Relaxed structures: Pm-3m CsAu(110) on F-43m InP(110)

1 cell of CsAu(110) on 1 of InP(110), with [001] along [1-10]; the film is strained by −1.1% and −1.1% in the plane and +0.9% along its normal. The learned potential PET-MAD placed the film on the substrate, for up to three pairs of terminations. DFT then relaxed up to 6 Å on each side of the interface, with the rest of the substrate held and the rest of the film rigid, and the same atoms of each slab alone.

The interface (8 Au, 8 Cs, 11 In and 11 P atoms), relaxed in r2SCAN+rVV10:
38
Lattice="4.162 0 0 0 5.886 0 0 0 60.48" pbc="T T F"
P 2.079 4.235 7.833
In 4.16 5.468 8.494
In 2.084 2.93 10.053
P 0.002 1.466 10.153
P 2.082 4.383 12.187
In 0.002 5.865 12.247
P 0 1.472 14.293
In 2.081 2.943 14.293
In 0 0 16.374
P 2.081 4.415 16.374
P 0 1.472 18.455
In 2.081 2.943 18.455
In 0 0 20.536
P 2.081 4.415 20.536
P 0 1.472 22.617
In 2.081 2.943 22.617
In 0.001 0 24.697
P 2.082 4.416 24.689
P 0.003 1.492 26.784
In 2.087 2.966 26.786
In 4.133 5.68 28.66
P 2.043 4.275 28.947
Au 1.001 0.407 31.22
Cs 3.392 3.276 31.798
Cs 3.313 0.387 34.551
Au 1.263 3.334 34.739
Au 1.251 0.42 37.612
Cs 3.332 3.363 37.612
Cs 3.332 0.42 40.614
Au 1.251 3.363 40.614
Au 1.251 0.42 43.617
Cs 3.332 3.363 43.617
Cs 3.332 0.42 46.619
Au 1.251 3.363 46.619
Cs 3.329 3.363 49.561
Au 1.251 0.427 49.655
Au 1.243 3.363 52.44
Cs 3.331 0.419 52.65

The strained slab of Pm-3m CsAu(110) alone (8 Au and 8 Cs atoms), relaxed in r2SCAN+rVV10:
16
Lattice="4.162 0 0 0 5.886 0 0 0 34.56" pbc="T T F"
Cs 3.319 3.346 6.756
Au 1.247 0.397 6.939
Au 1.248 3.357 9.734
Cs 3.335 0.416 9.833
Au 1.253 0.428 12.766
Cs 3.334 3.371 12.766
Cs 3.334 0.428 15.768
Au 1.253 3.371 15.768
Au 1.253 0.428 18.771
Cs 3.334 3.371 18.771
Cs 3.334 0.428 21.773
Au 1.253 3.371 21.773
Cs 3.331 3.371 24.715
Au 1.253 0.435 24.809
Au 1.245 3.372 27.595
Cs 3.333 0.427 27.804
